Relaxed structures from a DFT study of the aqueous cleavage of the Ge-O bond of GeH3-OH by HF with H3O⁺; 3 further explicit waters, its parts already together

They can include metastable forms and fragments. Learned potentials proposed many of the starting structures.

The reactants' complex (1 F, 1 Ge, 14 H and 5 O atoms, charge +1, singlet), relaxed in B3LYP-D4 in a continuum of water:
21
pbc="F F F"
Ge 1.975 1.611 1.347
O 0.729 1.599 -0.029
F -1.112 -1.334 1.917
O 0.545 -0.51 -1.5
O -2.054 -0.482 -1.93
O -1.744 0.591 0.636
O 0.756 -2.353 0.234
H 1.882 0.176 1.868
H 3.326 1.953 0.708
H 1.494 2.668 2.348
H 0.709 2.433 -0.528
H -1.399 -0.494 1.372
H -2.393 0.055 -2.665
H 0.673 -1.28 -0.813
H 0.675 0.356 -0.973
H -2.476 -1.352 -2.028
H -0.43 -0.527 -1.761
H -2.021 0.252 -0.246
H -0.899 1.072 0.451
H 0.131 -2.064 0.939
H 1.632 -2.368 0.653

The products' complex (1 F, 1 Ge, 14 H and 5 O atoms, charge +1, singlet), relaxed in B3LYP-D4 in a continuum of water:
21
pbc="F F F"
Ge -1.827 -1.588 0.132
O 0.688 1.926 0.104
F -2.809 -0.053 0.188
O 0.499 0.49 -2.014
O -1.596 2.146 1.251
O 1.892 -1.564 -0.785
O 2.17 0.216 1.315
H -0.601 -1.251 0.982
H -1.549 -1.77 -1.361
H -2.772 -2.626 0.742
H 1.261 1.293 0.676
H -0.226 2.036 0.561
H -0.405 0.201 -2.216
H 0.961 -0.318 -1.682
H 0.542 1.411 -0.775
H -2.068 2.959 1.009
H -2.137 1.41 0.892
H 1.366 -2.355 -0.586
H 2.7 -1.897 -1.209
H 1.786 -0.153 2.126
H 2.125 -0.511 0.648

An intermediate (1 F, 1 Ge, 14 H and 5 O atoms, charge +1, singlet), relaxed in B3LYP-D4 in a continuum of water:
21
pbc="F F F"
Ge 1.001 1.401 -0.837
O 1.397 -0.307 -2.393
F 0.72 2.78 0.445
O 0.074 -1.649 1.175
O 0.009 -2.476 -1.434
O -1.851 -0.132 1.7
O -1.015 2.143 2.321
H 1.615 2.294 -1.912
H -0.467 1.001 -0.96
H 1.924 0.554 0.035
H 1.055 -0.078 -3.272
H -0.334 2.426 1.659
H 0.904 -1.121 -2.124
H 0.045 -1.968 0.237
H 0.899 -1.141 1.243
H -0.891 -2.545 -1.793
H 0.41 -3.347 -1.59
H -1.039 -0.761 1.451
H -2.406 -0.031 0.906
H -0.564 2.131 3.181
H -1.487 0.826 1.962
